Relaxed surfaces of Sr3V2O8 (R-3m)

Miller indices refer to the conventional cell with roughly a = 5.6 Å, c = 20.1 Å. A slab's termination, or an adsorbate's site, needn't be the most stable one. Unless it was free, the lattice is the bulk crystal's, which may come from another functional.

A (10-11) slab (48 O, 18 Sr and 12 V atoms), relaxed in r2SCAN with the first 28 atoms held:
78
Lattice="7.4475 0 0 -3.2226 10.3927 0 0 0 29.5663" pbc="T T F"
Sr 2.112 2.169 12.422
Sr 4.225 7.365 12.422
Sr 5.901 3.656 13.376
Sr 0.566 8.853 13.376
O 4.304 1.278 13.524
O -1.031 6.474 13.524
O -0.079 1.539 13.692
O 0.982 4.149 13.692
O 2.033 6.735 13.692
O 3.094 9.345 13.692
O 3.727 4.54 13.942
O -1.608 9.736 13.942
V 2.203 5.159 14.34
V -3.132 10.356 14.34
V 4.134 1.347 15.227
V -1.201 6.543 15.227
O 2.61 1.966 15.624
O 4.723 7.163 15.624
O 5.355 2.357 15.875
O -1.031 4.967 15.875
O 0.02 7.554 15.875
O 1.081 10.164 15.875
O 7.368 0.032 16.042
O 2.033 5.228 16.042
Sr 0.436 2.85 16.191
Sr 2.549 8.047 16.191
Sr 4.225 4.338 17.144
Sr -1.11 9.534 17.144
Sr 7.397 0.018 8.292
O 1.379 2.153 8.81
Sr -1.555 6.637 8.823
O -1.101 9.473 8.764
Sr 3.749 1.686 8.899
O 4.14 4.369 8.85
O -0.131 4.589 8.909
O 3.715 7.891 8.904
O 6.168 1.99 9.026
O 1.893 9.886 8.958
O 0.902 7.204 9.079
V 0.033 3.024 9.465
V 2.134 8.262 9.51
V 4.128 4.462 10.52
V -1.182 9.585 10.46
O -2.728 10.235 10.786
O 5.439 5.459 11.048
O 3.226 0.266 11.086
O 2.736 5.179 11.144
O 4.267 2.843 11.153
O 0.071 3.083 11.193
O -1.033 8.044 11.173
O 2.129 8.352 11.237
Sr 0.504 5.865 11.394
Sr 5.764 0.678 11.493
Sr 5.908 0.632 18.073
Sr 0.498 5.838 18.172
O 6.321 3.35 18.329
O 2.035 3.659 18.393
O -1.734 6.524 18.422
O 0.931 8.62 18.373
O 4.183 8.859 18.413
O 0.999 1.044 18.48
O 3.011 6.244 18.519
O 3.73 1.468 18.78
V 4.321 7.241 19.046
V 2.184 2.117 19.106
V 6.316 3.44 20.057
V 0.969 8.678 20.101
O 0.1 4.498 20.488
O 2.281 9.712 20.541
O 6.556 1.817 20.608
O 4.735 3.812 20.663
Sr 2.557 5.066 20.743
O 1.133 7.113 20.657
O 4.31 7.334 20.716
Sr -2.747 10.016 20.667
O 2.103 2.23 20.802
O -0.377 9.55 20.756
Sr 4.275 1.292 21.275

A (10-11) slab (24 O, 9 Sr and 6 V atoms), relaxed in r2SCAN with the first 25 atoms held:
39
Lattice="5.6093 0 0 -2.8047 6.8992 0 0 0 32.0839" pbc="T T F"
Sr 2.805 2.949 12.273
O 0 2.366 12.422
O -1.396 5.106 12.589
O 1.396 5.106 12.589
O 2.805 0.603 12.84
V 0 5.857 13.237
V 0 2.182 14.124
O 0 0.537 14.522
O 1.396 2.933 14.772
O 4.213 2.933 14.772
O 0 5.674 14.94
Sr 2.805 5.09 15.088
Sr 2.805 1.14 16.042
Sr 0 4.09 16.996
O 2.805 3.506 17.144
O -1.409 6.246 17.312
O 1.409 6.246 17.312
O 0 1.743 17.562
V 0 0.098 17.959
V 2.805 3.323 18.847
O 2.805 1.678 19.244
O -1.409 4.073 19.494
O 1.409 4.073 19.494
O 2.805 6.814 19.662
Sr 0 6.23 19.81
O 2.805 1.42 7.873
V 2.805 1.196 9.46
O 0 6.402 9.93
O 1.471 2.051 10.238
O 4.139 2.051 10.238
Sr 0 3.95 10.287
Sr 0 0.25 11.337
Sr 0 2.03 20.747
O 1.471 0.23 21.846
O 4.139 0.23 21.846
Sr 2.805 5.229 21.797
O 2.805 2.778 22.154
V 2.805 1.084 22.624
O 2.805 0.861 24.21

A (01-15) slab (32 O, 12 Sr and 8 V atoms), relaxed in r2SCAN with the first 20 atoms held:
52
Lattice="5.6093 0 0 2.8047 10.5132 0 0 0 27.1153" pbc="T T F"
O 2.805 3.08 11.519
V 5.609 7.623 11.914
Sr 5.609 3.47 11.978
Sr 2.805 5.623 12.039
Sr 2.805 9.803 12.008
V 2.805 1.47 12.102
O 5.609 6.013 12.498
O 1.409 1.218 13.061
O 4.201 1.218 13.061
O 5.609 8.702 13.218
O 2.805 7.163 13.898
O 1.409 4.134 14.054
O 4.201 4.134 14.054
O 2.805 9.852 14.618
V 2.805 3.882 15.013
Sr 5.609 1.882 15.137
Sr 5.609 6.062 15.107
Sr 5.609 10.242 15.077
V 2.805 8.243 15.201
O 2.805 2.272 15.597
O 5.609 4.289 7.673
O 1.436 1.143 8.009
O 4.173 1.143 8.009
O 5.609 7.048 8.349
V 5.609 0.833 8.836
Sr 5.609 9.639 8.786
Sr 2.805 3.016 8.938
V 5.609 5.382 8.895
Sr 2.805 7.166 9.076
O 2.805 9.617 9.146
O 1.431 5.083 9.845
O 4.178 5.083 9.845
O 5.609 1.712 10.305
O 2.805 0.346 10.836
O 4.186 7.87 10.998
O 7.033 7.87 10.998
O 4.228 7.995 16.117
O 6.991 7.995 16.117
O 2.805 5.006 16.279
O 5.609 3.64 16.811
O 1.431 0.27 17.27
O 4.178 0.27 17.27
O 5.609 6.248 17.97
Sr 5.609 8.7 18.04
Sr 2.805 2.337 18.177
V 2.805 10.484 18.22
V 5.609 4.52 18.279
Sr 2.805 6.227 18.329
O 2.805 8.818 18.766
O 1.436 4.209 19.106
O 4.173 4.209 19.106
O 5.609 1.063 19.442

A (11-20) slab (32 O, 12 Sr and 8 V atoms), relaxed in r2SCAN with the first 22 atoms held:
52
Lattice="7.4475 0 0 3.2226 8.7489 0 0 0 26.6057" pbc="T T F"
Sr 0 0 11.901
Sr 3.659 1.767 11.901
O 1.13 2.352 11.901
O 5.833 2.817 11.901
V 7.357 3.553 11.901
V 3.313 5.196 11.901
O 4.837 5.932 11.901
O 9.54 6.397 11.901
Sr 7.011 6.982 11.901
O 2.191 0.155 13.309
O 3.144 4.219 13.296
O 7.526 4.529 13.296
O 8.479 8.594 13.309
V 5.426 0.822 14.705
O 6.95 1.558 14.705
O 4.205 2.022 14.705
Sr 1.676 2.608 14.705
Sr 5.335 4.374 14.705
Sr 8.994 6.141 14.705
O 6.465 6.727 14.705
O 3.72 7.191 14.705
V 5.244 7.927 14.705
O 1.925 0.066 7.77
O 8.745 8.683 7.77
V 5.446 1.046 8.987
O 4.089 2.11 9.04
O 6.768 2.148 8.975
O 3.902 6.601 8.975
O 6.581 6.639 9.04
V 5.224 7.703 8.987
Sr 1.689 2.137 9.119
Sr 8.981 6.612 9.119
Sr 5.335 4.374 9.42
O 5.402 0.028 10.429
O 5.268 8.721 10.429
O 3.139 4.165 10.548
O 7.531 4.584 10.548
O 2.196 0.21 16.058
O 8.474 8.539 16.058
O 7.38 4.346 16.177
O 3.29 4.402 16.177
Sr 0 0 17.185
Sr 3.646 2.237 17.487
Sr 7.024 6.512 17.487
O 6.014 2.227 17.63
O 1.246 2.265 17.566
V 7.336 3.328 17.619
V 3.334 5.421 17.619
O 4.656 6.522 17.63
O 9.424 6.484 17.566
O 3.41 4.308 18.836
O 7.261 4.441 18.836

A (0001) slab (16 O, 6 Sr and 4 V atoms), relaxed in r2SCAN with the first 10 atoms held:
26
Lattice="5.6093 0 0 -2.8047 4.8578 0 0 0 27.3929" pbc="T T F"
V 0 0 11.806
O 0 1.612 12.384
O -1.409 4.052 12.384
O 1.409 4.052 12.384
Sr 2.805 1.619 12.986
Sr 0 3.239 14.406
O 1.396 0.806 15.009
O 4.213 0.806 15.009
O 2.805 3.246 15.009
V 0 0 15.586
Sr 0 0 7.849
O 2.805 0.024 8.253
O 1.423 2.417 8.253
O 4.186 2.417 8.253
V 2.805 1.619 8.855
O 0 0 10.106
Sr 0 3.239 10.263
O 2.805 1.619 10.565
O 0 3.239 16.828
Sr 2.805 1.619 17.13
O 0 0 17.287
V 0 3.239 18.538
O -1.382 2.441 19.14
O 1.382 2.441 19.14
O 0 4.834 19.14
Sr 0 0 19.543

A (11-23) slab (32 O, 12 Sr and 8 V atoms), relaxed in r2SCAN with the first 26 atoms held:
52
Lattice="7.4475 0 0 2.1124 9.4832 0 0 0 27.3129" pbc="T T F"
Sr 1.547 4.632 11.343
O 3.144 9.246 11.575
V 3.313 7.557 11.798
O 6.465 4.362 11.862
O 7.526 9.103 11.85
O 3.72 4.148 12.274
Sr 3.223 0.941 12.363
O 4.837 7.217 12.451
O 1.031 2.263 12.875
V 5.244 3.809 12.927
O 2.092 7.003 12.863
O 5.414 2.12 13.15
Sr 7.011 6.733 13.382
Sr 6.882 0.126 13.93
O 8.479 4.74 14.163
V 1.201 3.05 14.386
O 5.414 4.597 14.438
O 6.465 9.339 14.45
O 3.72 9.125 14.862
O 2.725 2.711 15.039
Sr 3.223 5.918 14.95
O 7.427 2.497 15.451
O 8.479 7.239 15.463
V 5.244 8.786 15.515
O 5.414 7.096 15.738
Sr 4.899 2.227 15.97
O 2.921 1.519 7.939
O 3.549 4.153 9.022
Sr 3.655 9.224 8.975
V 3.143 2.518 9.264
O 8.579 9.048 9.353
O 5.785 8.282 9.682
O 1.582 2.377 10.104
Sr 5.248 5.666 10.061
O 4.338 1.843 10.315
O 3.183 6.827 10.276
V 7.387 8.284 10.31
O 7.601 6.603 10.62
Sr 6.725 1.638 10.907
Sr 7.167 5.221 16.406
O 6.291 0.256 16.692
O 3.263 0.032 17.037
O 2.108 5.016 16.998
V 8.618 8.059 17.003
O 4.864 4.482 17.209
Sr 1.197 1.193 17.252
O 2.773 8.06 17.631
V 3.302 4.341 18.049
O 7.426 7.294 17.96
O 2.896 2.706 18.291
Sr 4.903 7.119 18.338
O 3.524 5.34 19.374

A (01-18) slab (40 O, 15 Sr and 10 V atoms), relaxed in r2SCAN with the first 25 atoms held:
65
Lattice="5.6093 0 0 0 14.5872 0 0 0 27.2103" pbc="T T F"
O 2.805 7.098 11.699
V 2.805 5.401 11.927
Sr 0 7.382 12.23
O 1.396 11.903 12.167
O 4.213 11.903 12.167
O 2.805 1.958 12.32
O 0 0.309 12.657
Sr 2.805 9.473 12.747
O 1.409 4.951 12.81
O 4.201 4.951 12.81
V 0 11.453 13.05
O 0 9.756 13.278
Sr 2.805 13.564 13.605
O 0 2.784 13.932
V 0 1.087 14.16
O 1.409 7.589 14.4
O 4.201 7.589 14.4
Sr 2.805 3.068 14.464
O 0 12.231 14.553
O 2.805 10.583 14.891
O 1.396 0.637 15.044
O 4.213 0.637 15.044
Sr 0 5.159 14.98
V 2.805 7.139 15.284
O 2.805 5.442 15.512
O 1.46 5.954 7.803
O 4.149 5.954 7.803
Sr 2.805 3.886 8.238
O 0 9.161 8.157
V 0 5.578 8.587
O 0 3.88 8.769
Sr 2.805 7.579 9.159
O 0 11.694 9.419
V 0 9.941 9.595
O 1.412 1.608 9.929
O 4.198 1.608 9.929
O 0 6.303 10.145
Sr 2.805 11.613 10.169
O 2.805 4.581 10.448
O 1.436 9.456 10.457
O 4.173 9.456 10.457
Sr 0 14.044 10.459
V 2.805 1.193 10.791
O 2.805 14.029 10.89
Sr 0 3.349 11.244
Sr 0 9.191 15.966
O 2.805 13.099 16.321
V 2.805 11.348 16.419
O 1.436 3.084 16.754
O 4.173 3.084 16.754
O 2.805 7.959 16.762
Sr 0 13.084 16.752
Sr 2.805 0.927 17.041
O 0 6.237 17.065
O 1.412 10.933 17.282
O 4.198 10.933 17.282
V 0 2.6 17.615
O 0 0.847 17.791
Sr 2.805 4.961 18.051
O 0 8.66 18.441
V 0 6.962 18.623
Sr 2.805 8.655 18.972
O 0 3.38 19.053
O 1.46 6.586 19.407
O 4.149 6.586 19.407
